Relaxed structures: SrInAlTe4

Films of SrInAlTe4 with (100) faces were cut to different thicknesses. Each has the bulk's composition, and bare surfaces. Indices refer to the conventional cell of the ordered crystal (P4/nbm). The in-plane lattice was held at the bulk's, and all atoms relaxed.

SrInAlTe4 (P4/nbm), relaxed in r2SCAN+rVV10:
{"group": "P4/nbm", "origin": 2, "cell": {"a": 8.338, "c": 7.008}, "sites": [["Al", "2c", 0.25, 0.75, 0], ["In", "2d", 0.25, 0.75, 0.5], ["Sr", "2a", 0.25, 0.25, 0], ["Te", "8m", 0.0731, 0.5731, 0.2329]]}

The (100) surface of SrInAlTe4 (P4/nbm), 4.1 Å film, relaxed in HSE06:
7
Lattice="8.4044 0 0 0 7.0363 0 0 0 15.9701" pbc="T T F"
Te 6.84 1.616 6.6
Te 1.565 5.42 6.6
Al 0 0 7.985
Sr 4.202 0 7.985
In 0 3.518 7.985
Te 1.565 1.616 9.37
Te 6.84 5.42 9.37

The (100) surface of SrInAlTe4 (P4/nbm), 4.1 Å film, relaxed in PBEsol:
7
Lattice="8.2471 0 0 0 6.9547 0 0 0 15.9701" pbc="T T F"
Te 6.692 1.602 6.571
Te 1.556 5.353 6.571
Al 0 0 7.985
Sr 4.124 0 7.985
In 0 3.477 7.985
Te 1.556 1.602 9.399
Te 6.692 5.353 9.399

The (100) surface of SrInAlTe4 (P4/nbm), 4.1 Å film, relaxed in r2SCAN:
7
Lattice="8.4298 0 0 0 7.0525 0 0 0 15.9701" pbc="T T F"
Te 6.856 1.621 6.6
Te 1.574 5.431 6.6
Al 0 0 7.985
Sr 4.215 0 7.985
In 0 3.526 7.985
Te 1.574 1.621 9.37
Te 6.856 5.431 9.37

The (100) surface of SrInAlTe4 (P4/nbm), 8.2 Å film, relaxed in HSE06:
14
Lattice="8.4044 0 0 0 7.0363 0 0 0 20.0942" pbc="T T F"
Te 6.823 1.598 6.404
Te 1.581 5.438 6.404
In 0 3.518 7.709
Al 0 0 7.752
Sr 4.202 0 8.243
Te 1.458 1.651 9.25
Te 6.947 5.385 9.25
Te 5.66 1.651 10.844
Te 2.745 5.385 10.844
Sr 0 0 11.851
Al 4.202 0 12.343
In 4.202 3.518 12.385
Te 2.621 1.598 13.69
Te 5.784 5.438 13.69

The (100) surface of SrInAlTe4 (P4/nbm), 8.2 Å film, relaxed in PBEsol:
14
Lattice="8.2471 0 0 0 6.9547 0 0 0 20.0942" pbc="T T F"
Te 6.688 1.579 6.452
Te 1.559 5.376 6.452
In 0 3.477 7.805
Al 0 0 7.852
Sr 4.124 0 8.205
Te 1.477 1.643 9.354
Te 6.77 5.312 9.354
Te 5.6 1.643 10.74
Te 2.647 5.312 10.74
Sr 0 0 11.889
Al 4.124 0 12.243
In 4.124 3.477 12.289
Te 2.564 1.579 13.642
Te 5.683 5.376 13.642

The (100) surface of SrInAlTe4 (P4/nbm), 8.2 Å film, relaxed in r2SCAN:
14
Lattice="8.4298 0 0 0 7.0525 0 0 0 20.0942" pbc="T T F"
Te 6.839 1.599 6.4
Te 1.59 5.454 6.4
In 0 3.526 7.702
Al 0 0 7.751
Sr 4.215 0 8.243
Te 1.465 1.662 9.249
Te 6.965 5.391 9.249
Te 5.679 1.662 10.845
Te 2.75 5.391 10.845
Sr 0 0 11.851
Al 4.215 0 12.343
In 4.215 3.526 12.392
Te 2.624 1.599 13.694
Te 5.805 5.454 13.694

The (100) surface of SrInAlTe4 (P4/nbm), 12.4 Å film, relaxed in HSE06:
21
Lattice="8.4044 0 0 0 7.0363 0 0 0 24.2183" pbc="T T F"
Te 6.856 1.603 6.377
Te 1.548 5.433 6.377
In 0 3.518 7.741
Al 0 0 7.76
Sr 4.202 0 8.101
Te 1.457 1.634 9.27
Te 6.948 5.403 9.27
Te 5.7 1.632 10.672
Te 2.704 5.404 10.672
Sr 0 0 12.109
Al 4.202 0 12.109
In 4.202 3.518 12.109
Te 2.704 1.632 13.547
Te 5.7 5.404 13.547
Te 6.948 1.634 14.948
Te 1.457 5.403 14.948
Sr 4.202 0 16.118
Al 0 0 16.458
In 0 3.518 16.478
Te 1.548 1.603 17.842
Te 6.856 5.433 17.842

The (100) surface of SrInAlTe4 (P4/nbm), 12.4 Å film, relaxed in PBEsol:
21
Lattice="8.2471 0 0 0 6.9547 0 0 0 24.2183" pbc="T T F"
Te 6.717 1.584 6.458
Te 1.53 5.37 6.458
Al 0 0 7.884
In 0 3.477 7.86
Sr 4.124 0 8.135
Te 1.476 1.625 9.399
Te 6.771 5.33 9.399
Te 5.631 1.619 10.648
Te 2.616 5.336 10.648
Sr 0 0 12.109
Al 4.124 0 12.109
In 4.124 3.477 12.109
Te 2.616 1.619 13.57
Te 5.631 5.336 13.57
Te 6.771 1.625 14.82
Te 1.476 5.33 14.82
Sr 4.124 0 16.083
Al 0 0 16.334
In 0 3.477 16.358
Te 1.53 1.584 17.76
Te 6.717 5.37 17.76

The (100) surface of SrInAlTe4 (P4/nbm), 12.4 Å film, relaxed in r2SCAN:
21
Lattice="8.4298 0 0 0 7.0525 0 0 0 24.2183" pbc="T T F"
Te 6.873 1.604 6.361
Te 1.557 5.449 6.361
Al 0 0 7.749
In 0 3.526 7.724
Sr 4.215 0 8.093
Te 1.462 1.644 9.26
Te 6.968 5.409 9.26
Te 5.719 1.639 10.669
Te 2.711 5.414 10.669
Sr 0 0 12.109
Al 4.215 0 12.109
In 4.215 3.526 12.109
Te 2.711 1.639 13.549
Te 5.719 5.414 13.549
Te 6.968 1.644 14.958
Te 1.462 5.409 14.958
Sr 4.215 0 16.125
Al 0 0 16.47
In 0 3.526 16.495
Te 1.557 1.604 17.857
Te 6.873 5.449 17.857

The (100) surface of SrInAlTe4 (P4/nbm), 12.4 Å film, relaxed in r2SCAN+rVV10:
21
Lattice="8.3377 0 0 0 7.0077 0 0 0 24.2183" pbc="T T F"
Te 6.791 1.594 6.396
Te 1.547 5.414 6.396
Al 0 0 7.802
In 0 3.504 7.771
Sr 4.169 0 8.105
Te 1.461 1.645 9.313
Te 6.876 5.363 9.313
Te 5.672 1.636 10.664
Te 2.666 5.371 10.664
Sr 0 0 12.109
Al 4.169 0 12.109
In 4.169 3.504 12.109
Te 2.666 1.636 13.554
Te 5.672 5.371 13.554
Te 6.876 1.645 14.905
Te 1.461 5.363 14.905
Sr 4.169 0 16.114
Al 0 0 16.416
In 0 3.504 16.447
Te 1.547 1.594 17.822
Te 6.791 5.414 17.822
